Relaxed surfaces of VRu3 (P63/mmc)

Miller indices refer to the conventional cell with roughly a = 5.4 Å, c = 4.3 Å. A slab's termination, or an adsorbate's site, needn't be the most stable one. Unless it was free, the lattice is the bulk crystal's, which may come from another functional.

A (0001) slab (18 Ru and 6 V atoms), relaxed in r2SCAN:
24
Lattice="5.4146 0 0 -2.7073 4.6892 0 0 0 25.1449" pbc="T T F"
Ru 0 1.571 7.306
Ru -1.347 3.904 7.306
Ru 1.347 3.904 7.306
V 2.707 1.563 7.463
V 0 3.126 9.251
Ru 1.382 0.798 9.354
Ru 4.032 0.798 9.354
Ru 2.707 3.093 9.354
Ru 0 1.577 11.493
Ru -1.342 3.901 11.493
Ru 1.342 3.901 11.493
V 2.707 1.563 11.704
V 0 3.126 13.441
Ru 1.366 0.788 13.652
Ru 4.049 0.788 13.652
Ru 2.707 3.112 13.652
Ru 0 1.596 15.791
Ru -1.325 3.891 15.791
Ru 1.325 3.891 15.791
V 2.707 1.563 15.894
V 0 3.126 17.682
Ru 1.361 0.786 17.839
Ru 4.054 0.786 17.839
Ru 2.707 3.118 17.839

A (10-10) slab (18 Ru and 6 V atoms, net moment 1.3 μB), relaxed in r2SCAN:
24
Lattice="4.234 0 0 0 5.4146 0 0 0 27.0395" pbc="T T F"
Ru 3.175 1.348 7.375
Ru 3.175 4.067 7.375
Ru 1.058 0 8.059
V 1.058 2.707 8.199
V 3.175 0 9.59
Ru 3.175 2.707 9.59
Ru 1.058 1.327 10.367
Ru 1.058 4.088 10.367
Ru 3.175 1.334 11.983
Ru 3.175 4.08 11.983
Ru 1.058 2.707 12.745
V 1.058 0 12.774
Ru 3.175 0 14.294
V 3.175 2.707 14.266
Ru 1.058 1.373 15.057
Ru 1.058 4.042 15.057
Ru 3.175 1.381 16.672
Ru 3.175 4.034 16.672
Ru 1.058 0 17.449
V 1.058 2.707 17.45
V 3.175 0 18.84
Ru 3.175 2.707 18.981
Ru 1.058 1.36 19.665
Ru 1.058 4.055 19.665

A (20-21) slab (30 Ru and 10 V atoms), relaxed in r2SCAN:
40
Lattice="5.4146 0 0 2.7073 9.6796 0 0 0 23.1282" pbc="T T F"
Ru 5.416 3.761 7.299
Ru 3.937 8.671 7.367
Ru 6.893 8.67 7.368
V 2.709 4.001 7.52
Ru 2.707 1.153 7.578
Ru 4.079 6.055 7.66
Ru 6.752 6.055 7.66
V 5.415 1.344 7.808
Ru 1.363 2.707 9.338
Ru 4.053 2.708 9.338
Ru 5.415 7.548 9.354
V 2.708 7.592 9.434
V 5.415 4.85 9.532
Ru 1.324 0.081 9.64
Ru 4.091 0.081 9.64
Ru 2.708 4.996 9.665
Ru 2.707 1.599 11.409
Ru 4.097 6.437 11.385
Ru 6.734 6.437 11.386
V 5.415 1.661 11.451
Ru 1.318 3.836 11.743
Ru 4.096 3.835 11.743
V 5.414 8.611 11.677
Ru 2.707 8.674 11.719
Ru 1.383 0.512 13.488
Ru 4.031 0.512 13.488
Ru 2.707 5.276 13.463
V 5.414 5.422 13.596
V 2.707 2.681 13.694
Ru 5.414 2.725 13.774
Ru 4.052 7.565 13.79
Ru 6.776 7.565 13.79
V 5.414 8.928 15.32
Ru 1.336 4.218 15.468
Ru 4.078 4.217 15.468
V 2.706 6.271 15.608
Ru 2.707 9.119 15.55
Ru 1.477 1.602 15.761
Ru 3.936 1.602 15.761
Ru 5.413 6.511 15.829

A (30-31) slab (42 Ru and 14 V atoms), relaxed in r2SCAN:
56
Lattice="5.4146 0 0 2.7073 13.5398 0 0 0 24.0912" pbc="T T F"
Ru 5.414 0.285 7.349
Ru 1.332 2.637 7.418
Ru 4.082 2.638 7.418
V 2.707 0.573 7.549
Ru 5.416 11.461 7.952
Ru 3.961 9.209 8.082
Ru 6.871 9.208 8.082
V 2.707 11.52 8.164
Ru 4.047 6.631 8.75
V 2.705 4.337 8.816
Ru 5.413 4.46 8.759
Ru 1.367 6.63 8.75
V 5.415 1.732 9.384
Ru 2.707 1.909 9.526
Ru 4.055 13.153 9.521
Ru 6.775 13.152 9.521
Ru 5.415 8.357 10.174
Ru 4.035 10.611 10.165
Ru 6.795 10.61 10.164
V 2.707 8.467 10.291
Ru 1.311 3.642 10.933
Ru 4.103 3.641 10.933
Ru 2.708 5.85 10.852
V 5.415 5.916 10.886
Ru 1.346 1.105 11.733
Ru 4.067 1.105 11.733
Ru 5.414 12.347 11.718
V 2.707 12.458 11.741
Ru 4.068 7.563 12.358
Ru 6.762 7.563 12.358
V 5.415 9.749 12.351
Ru 2.708 9.86 12.373
Ru 2.707 2.818 13.239
V 5.414 2.752 13.205
Ru 1.311 5.026 13.158
Ru 4.104 5.026 13.158
V 2.707 0.201 13.8
Ru 5.415 0.311 13.918
Ru 4.087 11.597 13.927
Ru 6.742 11.597 13.927
Ru 2.707 6.758 14.565
Ru 4.067 9.055 14.571
Ru 6.762 9.055 14.57
V 5.415 6.936 14.707
Ru 1.367 2.036 15.341
Ru 4.047 2.038 15.341
Ru 5.416 4.207 15.332
V 2.71 4.331 15.275
V 5.415 10.688 15.927
Ru 4.161 12.999 16.009
Ru 6.666 13 16.009
Ru 2.706 10.746 16.139
V 2.708 8.095 16.542
Ru 1.333 6.03 16.673
Ru 4.083 6.03 16.673
Ru 5.416 8.383 16.742
